Relaxed structures: P21/c Ag2SiS3(10-1) on P63/mmc MoS2(0001)

1 cell of Ag2SiS3(10-1) on 8 of MoS2(0001), with [010] along [11-20]; the film is strained by −4.0% and −4.7% in the plane and +5.6% along its normal. The learned potential PET-MAD placed the film on the substrate, for up to three pairs of terminations. DFT then relaxed up to 6 Å on each side of the interface, with the rest of the substrate held and the rest of the film rigid, and the same atoms of each slab alone.

The strained slab of P21/c Ag2SiS3(10-1) alone (24 Ag, 36 S and 12 Si atoms), relaxed in r2SCAN+rVV10:
72
Lattice="6.3495 0 0 0 10.9977 0 0 0 34.56" pbc="T T F"
S 0.904 6.368 6.58
S 1.599 2.854 6.669
Ag 5.688 3.667 6.702
Si 1.911 4.797 7.434
S 4.058 5.256 7.41
Ag 6.29 7.267 8.625
Ag 0.494 2.271 8.938
Si 4.022 4.924 9.552
S 1.898 4.683 9.681
Ag 4.026 9.018 9.843
S 1.572 8.602 10.063
S 2.213 0.934 10.152
S 5.053 3.279 10.34
S 4.713 6.656 10.554
S 5.306 10.796 10.941
Si 1.099 10.426 10.99
Ag 0.676 6.085 11.363
Ag 3.331 2.271 11.972
Ag 2.965 7.645 12.188
Ag 5.664 3.864 12.798
Si 5.385 10.503 13.114
S 1.179 10.227 13.171
S 1.634 3.246 13.541
S 1.217 6.675 13.713
S 4.396 8.843 13.878
S 4.805 1.274 14.058
S 4.354 5.291 14.423
Si 2.21 5.019 14.481
Ag 2.485 0.657 14.798
Ag 6.187 7.881 15.47
Ag 0.222 2.27 15.6
Ag 3.924 9.494 16.273
S 2.056 4.862 16.647
Si 4.198 5.138 16.589
S 1.6 8.888 17.008
S 2.011 1.317 17.193
S 5.186 3.476 17.355
S 4.773 6.906 17.536
S 5.227 10.925 17.899
Si 1.022 10.656 17.958
Ag 0.746 6.3 18.266
Ag 3.397 2.525 18.945
Ag 3.004 7.909 19.076
Ag 5.664 4.129 19.75
S 1.179 10.492 20.123
Si 5.385 10.768 20.065
S 1.634 3.511 20.492
S 1.217 6.94 20.664
S 4.396 9.108 20.83
S 4.805 1.539 21.009
Si 2.21 5.285 21.432
S 4.354 5.557 21.375
Ag 2.485 0.922 21.749
Ag 6.122 8.115 22.366
Ag 0.162 2.526 22.567
Ag 3.829 9.74 23.143
S 2.125 4.994 23.598
Si 4.265 5.353 23.552
S 1.539 9.127 23.99
S 1.863 1.505 24.216
S 5.38 3.852 24.392
S 4.728 7.17 24.487
Ag 0.821 6.753 24.697
S 5.07 0.084 24.871
Si 0.841 10.849 24.997
Ag 3.67 2.49 25.607
Ag 3.149 8.536 25.915
Si 5.096 0.011 27.114
S 0.875 10.52 27.138
Ag 2.542 1.065 27.852
S 4.772 1.949 27.881
S 4.067 9.458 27.984
